Relaxed structures: P63/mmc Mg(0001) on F-43m CdS(111)A

7 cells of Mg(0001) on 4 of CdS(111)A, with [41-50] along [10-1]; the film is strained by −0.3% and −0.3% in the plane and +0.3% along its normal. The learned potential PET-MAD placed the film on the substrate, for up to three pairs of terminations. DFT then relaxed up to 6 Å on each side of the interface, with the rest of the substrate held and the rest of the film rigid, and the same atoms of each slab alone.

The interface (Cd28Mg35S28), relaxed in r2SCAN+rVV10:
91
Lattice="8.2902 0 0 -4.1451 7.1795 0 0 0 48" pbc="T T F"
S 4.142 2.344 6.723
S -2.031 6.013 6.726
S 2.023 6.007 6.723
Cd 4.143 0.003 7.677
Cd 2.458 3.814 7.718
Cd 5.827 3.816 7.713
Cd 4.139 6.735 7.714
S -0.002 0.014 10.206
S 4.142 0 10.242
S -2.066 3.585 10.205
S 2.059 3.585 10.208
Cd 2.086 1.189 11.048
Cd 6.199 1.188 11.046
Cd -0.005 4.804 11.047
Cd 4.142 4.788 11.066
S 2.072 1.197 13.589
S 6.218 1.197 13.589
S 0 4.786 13.589
S 4.145 4.786 13.589
Cd 0 2.393 14.435
Cd 4.145 2.393 14.435
Cd -2.073 5.983 14.435
Cd 2.072 5.983 14.435
S 0 2.393 16.973
S 4.145 2.393 16.973
S -2.073 5.983 16.973
S 2.072 5.983 16.973
Cd 0 0 17.819
Cd 4.145 0 17.819
Cd -2.073 3.59 17.819
Cd 2.072 3.59 17.819
S 0 0 20.358
S 4.145 0 20.358
S -2.073 3.59 20.358
S 2.072 3.59 20.358
Cd 2.072 1.197 21.204
Cd 6.218 1.197 21.204
Cd 0 4.786 21.204
Cd 4.145 4.786 21.204
S 2.072 1.197 23.742
S 6.218 1.197 23.742
S 0 4.786 23.742
S 4.145 4.786 23.742
Cd -0.017 2.383 24.561
Cd 4.164 2.381 24.562
Cd -2.071 5.982 24.636
Cd 2.077 6.003 24.563
S -0.045 2.264 27.079
S 4.275 2.424 27.079
S 1.976 6.074 27.081
S -2.073 5.985 27.206
Cd 2.071 3.582 27.405
Cd 4.118 0.128 28.224
Cd -1.947 3.554 28.226
Cd 4.049 7.085 28.215
S 2.052 3.566 29.948
Mg -2.066 5.987 30.049
Mg -0.294 0.921 30.95
Mg 2.807 1.556 30.943
Mg -0.046 4.026 30.95
Mg 3.464 5.205 30.925
Mg 5.576 2.871 30.974
Mg 0.938 6.972 30.978
Mg 1.476 0.49 33.478
Mg 4.424 1.56 33.508
Mg -0.883 2.566 33.516
Mg 2.059 3.59 33.49
Mg 5.044 4.622 33.475
Mg -0.331 5.655 33.453
Mg 2.643 6.64 33.524
Mg -0.29 0.869 36.057
Mg 2.671 1.894 36.057
Mg 5.632 2.92 36.057
Mg 0.302 3.946 36.057
Mg 3.263 4.971 36.057
Mg -2.066 5.997 36.057
Mg 0.894 7.022 36.057
Mg 1.489 0.526 38.657
Mg 4.449 1.551 38.657
Mg -0.88 2.577 38.657
Mg 2.081 3.603 38.657
Mg 5.042 4.628 38.657
Mg -0.288 5.654 38.657
Mg 2.673 6.679 38.657
Mg -0.289 0.868 41.277
Mg 2.671 1.894 41.277
Mg 5.632 2.92 41.277
Mg 0.303 3.945 41.277
Mg 3.264 4.971 41.277
Mg -2.066 5.997 41.277
Mg 0.895 7.022 41.277

The strained slab of P63/mmc Mg(0001) alone (Mg35), relaxed in r2SCAN+rVV10:
35
Lattice="8.2902 0 0 -4.1451 7.1795 0 0 0 24" pbc="T T F"
Mg -0.295 0.843 6.744
Mg 2.666 1.869 6.743
Mg 5.627 2.895 6.743
Mg 0.297 3.92 6.744
Mg 3.258 4.946 6.744
Mg -2.071 5.972 6.745
Mg 0.89 6.997 6.744
Mg 1.458 0.513 9.411
Mg 4.418 1.538 9.411
Mg -0.911 2.564 9.411
Mg 2.05 3.59 9.411
Mg 5.011 4.615 9.411
Mg -0.319 5.641 9.412
Mg 2.642 6.667 9.412
Mg -0.304 0.854 12
Mg 2.656 1.88 12
Mg 5.617 2.906 12
Mg 0.288 3.931 12
Mg 3.248 4.957 12
Mg -2.081 5.983 12
Mg 0.88 7.008 12
Mg 1.474 0.511 14.6
Mg 4.435 1.537 14.6
Mg -0.895 2.562 14.6
Mg 2.066 3.588 14.6
Mg 5.027 4.614 14.6
Mg -0.302 5.639 14.6
Mg 2.658 6.665 14.6
Mg -0.304 0.854 17.221
Mg 2.657 1.88 17.221
Mg 5.618 2.905 17.221
Mg 0.288 3.931 17.221
Mg 3.249 4.957 17.221
Mg -2.08 5.982 17.221
Mg 0.88 7.008 17.221

The interface (Cd28Mg35S28), relaxed in r2SCAN+rVV10:
91
Lattice="8.2902 0 0 -4.1451 7.1795 0 0 0 48" pbc="T T F"
Cd 2.062 1.178 6.548
S 2.07 5.979 7.362
S 0.082 2.337 7.534
S 4.051 2.335 7.511
S -2.075 6.069 7.544
Cd 6.209 3.572 8.163
Cd 2.07 3.779 8.47
Cd 0.166 7.073 8.474
Cd 3.973 7.073 8.48
S 6.217 3.589 10.774
S 2.072 3.595 10.978
S 0.005 7.176 10.981
S 4.142 7.177 10.986
Cd 2.072 1.197 11.761
Cd 6.218 1.197 11.761
Cd 0 4.786 11.761
Cd 4.145 4.786 11.761
S 2.072 1.197 14.299
S 6.218 1.197 14.299
S 0 4.786 14.299
S 4.145 4.786 14.299
Cd 0 2.393 15.145
Cd 4.145 2.393 15.145
Cd -2.073 5.983 15.145
Cd 2.072 5.983 15.145
S 0 2.393 17.683
S 4.145 2.393 17.683
S -2.073 5.983 17.683
S 2.072 5.983 17.683
Cd 0 0 18.53
Cd 4.145 0 18.53
Cd -2.073 3.59 18.53
Cd 2.072 3.59 18.53
S 0 0 21.068
S 4.145 0 21.068
S -2.073 3.59 21.068
S 2.072 3.59 21.068
Cd 2.072 1.197 21.914
Cd 6.218 1.197 21.914
Cd 0 4.786 21.914
Cd 4.145 4.786 21.914
S 6.191 1.153 24.43
S 2.038 1.268 24.43
S 4.209 4.788 24.429
S -0.008 4.792 24.474
Cd -0.069 2.38 25.299
Cd 4.149 2.395 25.264
Cd 2.123 5.939 25.253
Cd -2.061 6.07 25.268
S -0.18 2.271 27.834
S 4.158 2.396 27.77
S 2.318 5.891 27.789
S -2.078 6.236 27.804
Cd 0.234 7.099 28.543
Cd 1.925 3.473 28.553
Cd -2.11 3.821 28.558
Mg 2.886 5.908 30.245
Mg -2.35 6.932 30.214
Mg -0.584 1.908 30.324
Mg -0.017 4.931 31.079
Mg 4.786 0.822 31.25
Mg 2.341 2.832 31.303
Mg 5.278 3.97 31.282
Mg 0.031 0.09 32.988
Mg 2.962 1.1 33.701
Mg 5.975 2.144 33.713
Mg 0.556 3.15 33.712
Mg -1.747 5.281 33.721
Mg 1.261 6.23 33.675
Mg 3.571 4.238 33.756
Mg 4.742 0.775 36.258
Mg -0.588 1.801 36.258
Mg 2.373 2.826 36.258
Mg 5.334 3.852 36.258
Mg 0.004 4.878 36.258
Mg 2.965 5.903 36.258
Mg -2.364 6.929 36.258
Mg 0.005 0.089 38.859
Mg 2.965 1.114 38.859
Mg 5.926 2.14 38.859
Mg 0.597 3.166 38.859
Mg 3.557 4.191 38.859
Mg -1.772 5.217 38.859
Mg 1.189 6.243 38.859
Mg 4.742 0.774 41.479
Mg -0.588 1.8 41.479
Mg 2.373 2.826 41.479
Mg 5.334 3.851 41.479
Mg 0.005 4.877 41.479
Mg 2.965 5.903 41.479
Mg -2.364 6.928 41.479
